Relaxed structures from a DFT study of the aqueous cleavage of the Ga-O bond of Ga(OH)2(H2O)-OSi(OH)3 (a cluster model of a silicate of Ga) by HF with H3O⁺; 3 further explicit waters, its parts already together

They can include metastable forms and fragments. Learned potentials proposed many of the starting structures.

The reactants' complex (1 F, 1 Ga, 17 H, 11 O and 1 Si atoms, charge +1, singlet), relaxed in B3LYP-D4 in a continuum of water:
31
pbc="F F F"
O -0.529 -1.941 -2.709
Si -1.5 -0.689 -2.243
O -2.974 -0.825 -2.942
O -0.901 0.759 -2.754
O -1.554 -0.686 -0.647
Ga -0.552 -0.401 0.836
O -0.985 -1.286 2.373
O 1.29 -0.778 0.529
O -0.585 1.494 1.136
F 0.614 2.039 3.388
O 0.218 -0.082 4.384
O 1.558 -2.75 -1.112
O 0.253 2.565 -1.069
O 2.582 1.224 -0.469
H -0.431 -2.142 -3.652
H -3.454 -1.664 -2.865
H -0.834 0.943 -3.704
H -1.941 -1.389 2.496
H 1.829 0.005 0.155
H -0.098 1.799 1.952
H -0.271 2.027 0.333
H 1.439 -1.58 -0.085
H 0.44 1.106 3.872
H -0.369 -0.015 5.154
H -0.289 -0.595 3.681
H 1.356 -3.609 -0.709
H 0.812 -2.565 -1.73
H -0.184 2.004 -1.756
H 0.088 3.49 -1.311
H 3.116 1.697 0.187
H 1.855 1.843 -0.716

The products' complex (1 F, 1 Ga, 17 H, 11 O and 1 Si atoms, charge +1, singlet), relaxed in B3LYP-D4 in a continuum of water:
31
pbc="F F F"
O -1.238 -1.948 2.064
Si -1.108 -0.466 2.762
O -0.938 -0.714 4.367
O -2.383 0.505 2.514
O 0.202 0.228 2.06
Ga -1.345 1.341 -1.148
O -2.777 1.174 -0.04
O -0.84 -0.274 -2.011
O 0.108 1.846 -0.011
F -1.396 2.582 -2.449
O 2.122 -0.961 0.647
O 1.313 0.162 -3.502
O 2.338 1.135 -1.138
O -0.101 -2.152 -0.473
H -1.907 -2.575 2.377
H -0.968 0.043 4.972
H -2.569 0.777 1.571
H -3.519 0.694 -0.439
H -0.573 -1.05 -1.368
H 1.01 1.668 -0.442
H 0.112 1.321 0.848
H 1.196 0.792 -4.232
H 2.942 -1.357 0.978
H 0.954 -0.309 1.688
H 2.383 -0.239 0.028
H -0.068 -0.15 -2.64
H 1.734 -0.618 -3.898
H 2.098 0.827 -2.045
H 3.079 1.752 -1.239
H 0.782 -1.855 -0.15
H -0.64 -2.177 0.349

An intermediate (1 F, 1 Ga, 17 H, 11 O and 1 Si atoms, charge +1, singlet), relaxed in B3LYP-D4 in a continuum of water:
31
pbc="F F F"
O -2.409 -1.622 -1.181
Si -1.884 -0.065 -0.978
O -2.939 1.009 -1.62
O -0.525 0.207 -1.87
O -1.645 0.112 0.594
Ga -0.263 0.318 1.782
O -0.18 2.336 1.43
O 1.54 0.065 1.125
O -0.338 -1.669 2.258
F -0.411 0.699 3.551
O 2.814 2.146 0.208
O 0.485 2.674 -1.132
O -0.534 -3.196 0.092
O 1.384 -1.563 -0.947
H -2.679 -1.901 -2.07
H -3.809 1.117 -1.207
H 0.227 -0.408 -1.694
H 0.032 2.573 0.481
H 2.045 0.885 0.806
H 0.382 -1.986 2.827
H -0.394 -2.299 1.48
H 1.581 -0.598 0.371
H 3.58 1.891 -0.329
H 2.131 2.456 -0.431
H 0.458 2.817 1.982
H 0.171 3.406 -1.685
H 0.148 1.843 -1.545
H -1.316 -2.842 -0.394
H -0.656 -4.154 0.166
H 2.159 -1.912 -1.413
H 0.846 -2.338 -0.657

An intermediate (1 F, 1 Ga, 17 H, 11 O and 1 Si atoms, charge +1, singlet), relaxed in B3LYP-D4 in a continuum of water:
31
pbc="F F F"
O -0.641 -2.496 2.202
Si -0.718 -0.894 2.543
O 0.313 -0.638 3.778
O -2.198 -0.334 2.883
O -0.224 -0.169 1.14
Ga -1.279 0.717 -0.454
O -2.832 0.443 0.495
O -0.597 -0.705 -1.577
O -0.024 2.198 -0.13
F -1.925 1.678 -1.905
O 2.175 -0.514 0.352
O 1.805 0.121 -2.296
O 1.297 2.834 -2.311
O -0.338 -3.056 -0.495
H -0.816 -3.165 2.88
H 0.318 0.225 4.22
H -2.663 0.011 2.064
H -3.596 0.895 0.108
H -0.506 -1.617 -1.137
H 0.473 2.512 -0.948
H 0.635 2.04 0.567
H 1.726 1.094 -2.431
H 2.794 0.101 0.775
H 0.756 -0.313 0.85
H 2.176 -0.278 -0.607
H 0.301 -0.471 -1.956
H 2.314 -0.226 -3.045
H 0.742 3.182 -3.029
H 2.026 3.469 -2.215
H -0.467 -2.978 0.478
H -1.029 -3.666 -0.798
